Relaxed structures: R-3m CdCl2(0001) on P63/mmc WSe2(0001)

3 cells of CdCl2(0001) on 4 of WSe2(0001), with [1-100] along [11-20]; the film is strained by −0.8% and −0.8% in the plane and +1.1% along its normal. The learned potential PET-MAD placed the film on the substrate, for up to three pairs of terminations. DFT then relaxed up to 6 Å on each side of the interface, with the rest of the substrate held and the rest of the film rigid, and the same atoms of each slab alone.

The interface (12 Cd, 24 Cl, 32 Se and 16 W atoms), relaxed in r2SCAN+rVV10:
84
Lattice="6.5986 0 0 -3.2993 5.7146 0 0 0 60.48" pbc="T T F"
Se 1.656 0.946 6.726
Se 4.955 0.946 6.726
Se 0.006 3.803 6.726
Se 3.306 3.803 6.726
W 0.004 1.898 8.389
W 3.303 1.898 8.389
W -1.646 4.755 8.389
W 1.653 4.755 8.389
Se 1.653 0.945 10.05
Se 4.953 0.945 10.05
Se 0.004 3.803 10.05
Se 3.303 3.803 10.05
Se 0 1.905 13.365
Se 3.299 1.905 13.365
Se -1.65 4.762 13.365
Se 1.65 4.762 13.365
W 1.65 0.952 15.032
W 4.949 0.952 15.032
W 0 3.81 15.032
W 3.299 3.81 15.032
Se 0 1.905 16.698
Se 3.299 1.905 16.698
Se -1.65 4.762 16.698
Se 1.65 4.762 16.698
Se 1.65 0.952 19.907
Se 4.949 0.952 19.907
Se 0 3.81 19.907
Se 3.299 3.81 19.907
W 0 1.905 21.573
W 3.299 1.905 21.573
W -1.65 4.762 21.573
W 1.65 4.762 21.573
Se 1.65 0.952 23.24
Se 4.949 0.952 23.24
Se 0 3.81 23.24
Se 3.299 3.81 23.24
Se -0.009 1.921 26.529
Se 3.291 1.915 26.529
Se -1.662 4.774 26.529
Se 1.641 4.774 26.529
W 1.639 0.964 28.194
W 4.942 0.963 28.195
W -0.01 3.827 28.196
W 3.288 3.819 28.196
Se -0.008 1.925 29.856
Se 3.292 1.91 29.857
Se -1.665 4.774 29.862
Se 1.642 4.775 29.865
Cl -0.254 0.974 33.287
Cl 3.046 2.904 33.285
Cl -0.25 4.795 33.274
Cd 4.145 0.984 34.723
Cd 0.846 2.894 34.727
Cd -2.45 4.795 34.739
Cl 1.95 0.989 36.176
Cl -1.352 2.887 36.177
Cl 1.942 4.798 36.184
Cl 4.147 0.99 39.134
Cl 0.847 2.895 39.134
Cl -2.452 4.8 39.134
Cd 1.947 0.99 40.589
Cd -1.352 2.895 40.589
Cd 1.947 4.8 40.589
Cl -0.252 0.99 42.044
Cl 3.047 2.895 42.044
Cl -0.252 4.8 42.044
Cl 1.947 0.99 44.989
Cl -1.352 2.895 44.989
Cl 1.947 4.8 44.989
Cd -0.252 0.99 46.444
Cd 3.047 2.895 46.444
Cd -0.252 4.8 46.444
Cl 4.147 0.99 47.899
Cl 0.847 2.895 47.899
Cl -2.452 4.8 47.899
Cl -0.254 0.989 50.846
Cl 3.045 2.894 50.846
Cl -0.254 4.799 50.846
Cd 4.144 0.99 52.298
Cd 0.845 2.895 52.298
Cd -2.454 4.8 52.298
Cl 1.944 0.99 53.755
Cl -1.355 2.895 53.755
Cl 1.944 4.8 53.755

The strained slab of R-3m CdCl2(0001) alone (12 Cd and 24 Cl atoms), relaxed in r2SCAN+rVV10:
36
Lattice="6.5986 0 0 -3.2993 5.7146 0 0 0 33.6" pbc="T T F"
Cl -0.258 0.988 6.552
Cl 3.047 2.896 6.551
Cl -0.256 4.801 6.551
Cd 4.144 0.992 8.009
Cd 0.846 2.896 8.007
Cd -2.453 4.802 8.01
Cl 1.946 0.994 9.462
Cl -1.351 2.896 9.459
Cl 1.946 4.802 9.459
Cl 4.148 0.993 12.428
Cl 0.848 2.898 12.428
Cl -2.451 4.803 12.428
Cd 1.948 0.993 13.883
Cd -1.351 2.898 13.883
Cd 1.948 4.803 13.883
Cl -0.251 0.993 15.338
Cl 3.048 2.898 15.338
Cl -0.251 4.803 15.338
Cl 1.948 0.993 18.283
Cl -1.351 2.898 18.283
Cl 1.948 4.803 18.283
Cd -0.251 0.993 19.738
Cd 3.048 2.898 19.738
Cd -0.251 4.803 19.738
Cl 4.148 0.993 21.193
Cl 0.848 2.898 21.193
Cl -2.451 4.803 21.193
Cl -0.254 0.992 24.14
Cl 3.046 2.897 24.14
Cl -0.253 4.802 24.14
Cd 4.145 0.992 25.591
Cd 0.846 2.897 25.591
Cd -2.453 4.802 25.591
Cl 1.945 0.993 27.049
Cl -1.354 2.898 27.049
Cl 1.945 4.803 27.049
